Relaxed structures: P212121 BaSiO3(001) on P63/mmc K3As(10-11)

5 cells of BaSiO3(001) on 2 of K3As(10-11), with [010] along [1-210]; the film is strained by +3.2% and −0.9% in the plane and −0.8% along its normal. The learned potential PET-MAD placed the film on the substrate, for up to three pairs of terminations. DFT then relaxed up to 6 Å on each side of the interface, with the rest of the substrate held and the rest of the film rigid, and the same atoms of each slab alone.

The interface (20 As, 30 Ba, 60 K, 90 O and 30 Si atoms), relaxed in r2SCAN+rVV10:
230
Lattice="5.7547 0 0 0 22.651 0 0 0 53.76" pbc="T T F"
K 5.737 6.858 7.152
K 2.859 18.183 7.152
K 2.873 2.447 7.546
K 2.868 10.161 7.472
K 5.751 13.772 7.546
K 5.745 21.487 7.472
As 5.751 4.05 8.712
As 2.874 15.375 8.712
As 5.745 10.052 9.128
As 2.867 21.377 9.128
K 2.874 5.081 9.888
K 5.751 16.406 9.888
K 0 1.146 10.079
K 2.877 12.472 10.079
K 0.004 7.127 10.802
K 2.881 18.453 10.802
K 2.876 9.278 11.341
K 5.753 20.604 11.341
K 2.877 0.27 12.196
K 0 4.032 12.202
K 0 11.595 12.196
K 2.877 15.358 12.202
As 2.877 6.298 12.942
As 0 17.624 12.942
As 0 1.001 13.688
As 2.877 12.326 13.688
K 2.877 3.267 14.427
K 0 7.029 14.434
K 0 14.592 14.427
K 2.877 18.355 14.434
K 2.877 9.295 15.173
K 0 20.62 15.173
K 2.877 0.197 15.931
K 0 11.523 15.931
K 0 2.463 16.671
K 2.877 6.226 16.677
K 2.877 13.789 16.671
K 0 17.551 16.677
As 0 8.491 17.417
As 2.877 19.817 17.417
As 2.877 3.194 18.163
As 0 14.52 18.163
K 0 5.46 18.903
K 2.877 9.222 18.909
K 2.877 16.785 18.903
K 0 20.548 18.909
K 2.877 0.163 19.649
K 0 11.488 19.649
K 0 2.39 20.407
K 2.877 13.716 20.407
K 2.877 4.656 21.146
K 0 15.982 21.146
K 0 8.419 21.153
K 2.877 19.744 21.153
As 2.877 10.684 21.892
As 0 22.01 21.892
As 0 5.387 22.638
As 2.877 16.713 22.638
K 3.048 7.654 23.361
K 0.007 11.496 23.351
K 5.61 18.971 23.361
K 2.942 0.098 23.513
K 0.287 2.358 24.104
K 2.699 13.755 24.293
K 5.539 15.898 24.697
K 3.479 4.622 25.131
K 0.399 7.115 25.542
K 3.186 10.747 25.57
K 2.497 17.848 25.661
K 5.472 21.626 25.728
As 5.461 12.982 26.386
As 3.745 1.633 26.545
As 5.294 18.608 27.004
As 3.447 7.922 27.066
K 0.644 10.049 27.719
K 0.941 1.877 27.843
K 4.898 15.607 28.099
K 2.308 20.075 28.174
K 2.02 5.509 28.478
K 2.105 13.532 28.466
Ba 4.515 8.436 30.207
O 0.822 10.899 30.155
O 0.72 15.315 30.179
Ba 4.977 18.007 30.318
O 0.704 20.141 30.334
O 0.695 1.813 30.385
O 0.482 6.258 30.456
Ba 4.79 22.354 30.462
Ba 4.912 13.029 30.62
O 3.425 15.395 30.571
Ba 4.728 4.065 30.725
O 3.404 20.067 30.872
O 3.188 6.258 30.964
O 3.469 10.742 31.093
Si 1.948 15.712 31.123
O 3.391 1.827 31.24
Si 1.914 11.109 31.295
Si 1.692 6.635 31.429
Si 1.899 20.355 31.357
Si 1.829 2.128 31.461
O 1.931 12.762 31.615
O 1.862 17.332 31.57
O 1.737 3.774 31.745
O 1.665 8.26 31.732
O 1.867 21.957 31.786
O 1.752 15.063 32.663
O 1.401 10.555 32.788
O 1.624 19.585 32.805
O 1.406 1.526 32.961
O 1.447 6.032 32.963
Si 1.473 13.477 33.056
Si 1.428 17.948 33.066
Si 1.313 4.401 33.23
Si 1.332 8.949 33.21
Si 1.345 22.54 33.242
O 5.641 13.25 33.26
O 5.617 17.694 33.336
O 5.505 4.097 33.473
O 5.558 22.168 33.492
O 5.603 8.622 33.715
Ba 4.202 15.508 33.941
Ba 4.126 6.467 34.027
Ba 4.168 10.899 33.966
Ba 4.168 19.978 33.984
Ba 4.104 1.847 34.051
O 2.455 17.586 34.249
O 2.402 4.04 34.346
O 2.501 8.673 34.282
O 2.454 13.125 34.275
O 2.431 22.2 34.374
O 5.317 1.746 36.316
O 5.317 6.276 36.316
O 5.317 10.806 36.316
O 5.317 15.337 36.316
O 5.317 19.867 36.316
Ba 1.289 3.905 36.644
Ba 1.289 8.435 36.644
Ba 1.289 12.966 36.644
Ba 1.289 17.496 36.644
Ba 1.289 22.026 36.644
O 2.708 1.685 37.198
O 2.708 6.215 37.198
O 2.708 10.745 37.198
O 2.708 15.275 37.198
O 2.708 19.805 37.198
Si 4.265 1.41 37.479
Si 4.265 5.94 37.479
Si 4.265 10.47 37.479
Si 4.265 15.001 37.479
Si 4.265 19.531 37.479
O 4.389 4.323 37.841
O 4.389 8.854 37.841
O 4.389 13.384 37.841
O 4.389 17.914 37.841
O 4.389 22.444 37.841
O 4.725 2.06 38.941
O 4.725 6.59 38.941
O 4.725 11.12 38.941
O 4.725 15.65 38.941
O 4.725 20.181 38.941
Si 4.843 3.679 39.306
Si 4.843 8.21 39.306
Si 4.843 12.74 39.306
Si 4.843 17.27 39.306
Si 4.843 21.8 39.306
O 0.634 4.008 39.593
O 0.634 8.538 39.593
O 0.634 13.068 39.593
O 0.634 17.598 39.593
O 0.634 22.128 39.593
Ba 2.062 1.664 40.15
Ba 2.062 6.194 40.15
Ba 2.062 10.725 40.15
Ba 2.062 15.255 40.15
Ba 2.062 19.785 40.15
O 3.783 3.969 40.471
O 3.783 8.499 40.471
O 3.783 13.029 40.471
O 3.783 17.56 40.471
O 3.783 22.09 40.471
O 0.923 1.774 42.472
O 0.923 6.304 42.472
O 0.923 10.835 42.472
O 0.923 15.365 42.472
O 0.923 19.895 42.472
Ba 4.946 4.156 42.81
Ba 4.946 8.687 42.81
Ba 4.946 13.217 42.81
Ba 4.946 17.747 42.81
Ba 4.946 22.277 42.81
O 3.515 1.845 43.446
O 3.515 6.375 43.446
O 3.515 10.905 43.446
O 3.515 15.435 43.446
O 3.515 19.966 43.446
Si 1.939 2.129 43.659
Si 1.939 6.659 43.659
Si 1.939 11.189 43.659
Si 1.939 15.719 43.659
Si 1.939 20.25 43.659
O 1.76 3.747 43.97
O 1.76 8.277 43.97
O 1.76 12.807 43.97
O 1.76 17.337 43.97
O 1.76 21.867 43.97
O 1.478 1.48 45.117
O 1.478 6.011 45.117
O 1.478 10.541 45.117
O 1.478 15.071 45.117
O 1.478 19.601 45.117
Si 1.411 4.376 45.494
Si 1.411 8.906 45.494
Si 1.411 13.437 45.494
Si 1.411 17.967 45.494
Si 1.411 22.497 45.494
O 5.614 4.082 45.796
O 5.614 8.613 45.796
O 5.614 13.143 45.796
O 5.614 17.673 45.796
O 5.614 22.203 45.796
Ba 4.137 1.884 46.225
Ba 4.137 6.414 46.225
Ba 4.137 10.944 46.225
Ba 4.137 15.474 46.225
Ba 4.137 20.004 46.225
O 2.601 4.065 46.502
O 2.601 8.595 46.502
O 2.601 13.125 46.502
O 2.601 17.655 46.502
O 2.601 22.186 46.502

The strained slab of P212121 BaSiO3(001) alone (30 Ba, 90 O and 30 Si atoms), relaxed in r2SCAN+rVV10:
150
Lattice="5.7547 0 0 0 22.651 0 0 0 30.24" pbc="T T F"
O 0.816 1.833 7.001
O 0.816 6.362 7.002
O 0.816 10.893 7.001
O 0.816 15.422 7.002
O 0.818 19.952 7
Ba 5.015 4.168 7.303
Ba 5.016 8.699 7.302
Ba 5.015 13.229 7.303
Ba 5.016 17.759 7.304
Ba 5.017 22.289 7.303
O 3.552 1.843 7.726
O 3.552 6.376 7.725
O 3.552 10.905 7.727
O 3.552 15.436 7.727
O 3.553 19.966 7.73
Si 1.998 2.14 8.021
Si 1.998 6.671 8.021
Si 1.998 11.2 8.022
Si 1.998 15.731 8.022
Si 1.998 20.261 8.022
O 1.931 3.774 8.396
O 1.927 8.305 8.396
O 1.929 12.835 8.397
O 1.927 17.365 8.397
O 1.926 21.895 8.396
O 1.64 1.512 9.542
O 1.642 6.042 9.542
O 1.64 10.572 9.542
O 1.641 15.103 9.543
O 1.638 19.634 9.542
Si 1.464 4.423 9.853
Si 1.463 8.954 9.854
Si 1.463 13.484 9.854
Si 1.463 18.015 9.854
Si 1.462 22.544 9.854
O 5.641 4.139 10.061
O 5.641 8.669 10.065
O 5.641 13.2 10.063
O 5.641 17.729 10.065
O 5.641 22.261 10.065
Ba 4.207 1.919 10.703
Ba 4.207 6.45 10.703
Ba 4.207 10.98 10.703
Ba 4.207 15.51 10.704
Ba 4.207 20.04 10.704
O 2.486 4.071 11.039
O 2.487 8.602 11.038
O 2.486 13.132 11.039
O 2.487 17.663 11.039
O 2.486 22.193 11.038
O 5.378 1.786 13.042
O 5.378 6.316 13.042
O 5.378 10.847 13.042
O 5.378 15.377 13.042
O 5.378 19.907 13.042
Ba 1.35 3.945 13.37
Ba 1.35 8.476 13.37
Ba 1.35 13.006 13.37
Ba 1.35 17.536 13.37
Ba 1.35 22.066 13.37
O 2.769 1.725 13.924
O 2.769 6.255 13.924
O 2.769 10.785 13.924
O 2.769 15.315 13.924
O 2.769 19.846 13.924
Si 4.326 1.45 14.204
Si 4.326 5.98 14.204
Si 4.326 10.51 14.204
Si 4.326 15.041 14.204
Si 4.326 19.571 14.204
O 4.449 4.364 14.566
O 4.449 8.894 14.566
O 4.449 13.424 14.566
O 4.449 17.954 14.566
O 4.449 22.484 14.566
O 4.786 2.1 15.667
O 4.786 6.63 15.667
O 4.786 11.16 15.667
O 4.786 15.691 15.667
O 4.786 20.221 15.667
Si 4.904 3.72 16.032
Si 4.904 8.25 16.032
Si 4.904 12.78 16.032
Si 4.904 17.31 16.032
Si 4.904 21.84 16.032
O 0.695 4.048 16.318
O 0.695 8.578 16.318
O 0.695 13.108 16.318
O 0.695 17.638 16.318
O 0.695 22.169 16.318
Ba 2.123 1.704 16.875
Ba 2.123 6.234 16.875
Ba 2.123 10.765 16.875
Ba 2.123 15.295 16.875
Ba 2.123 19.825 16.875
O 3.844 4.009 17.197
O 3.844 8.54 17.197
O 3.844 13.07 17.197
O 3.844 17.6 17.197
O 3.844 22.13 17.197
O 0.984 1.814 19.197
O 0.984 6.345 19.197
O 0.984 10.875 19.197
O 0.984 15.405 19.197
O 0.984 19.935 19.197
Ba 5.007 4.196 19.535
Ba 5.007 8.727 19.535
Ba 5.007 13.257 19.535
Ba 5.007 17.787 19.535
Ba 5.007 22.317 19.535
O 3.576 1.885 20.171
O 3.576 6.415 20.171
O 3.576 10.945 20.171
O 3.576 15.476 20.171
O 3.576 20.006 20.171
Si 2 2.169 20.384
Si 2 6.699 20.384
Si 2 11.229 20.384
Si 2 15.759 20.384
Si 2 20.29 20.384
O 1.821 3.787 20.696
O 1.821 8.317 20.696
O 1.821 12.847 20.696
O 1.821 17.377 20.696
O 1.821 21.907 20.696
O 1.538 1.52 21.843
O 1.538 6.051 21.843
O 1.538 10.581 21.843
O 1.538 15.111 21.843
O 1.538 19.641 21.843
Si 1.472 4.416 22.219
Si 1.472 8.947 22.219
Si 1.472 13.477 22.219
Si 1.472 18.007 22.219
Si 1.472 22.537 22.219
O 5.675 4.123 22.522
O 5.675 8.653 22.522
O 5.675 13.183 22.522
O 5.675 17.713 22.522
O 5.675 22.243 22.522
Ba 4.198 1.924 22.951
Ba 4.198 6.454 22.951
Ba 4.198 10.984 22.951
Ba 4.198 15.514 22.951
Ba 4.198 20.045 22.951
O 2.662 4.105 23.228
O 2.662 8.635 23.228
O 2.662 13.165 23.228
O 2.662 17.696 23.228
O 2.662 22.226 23.228
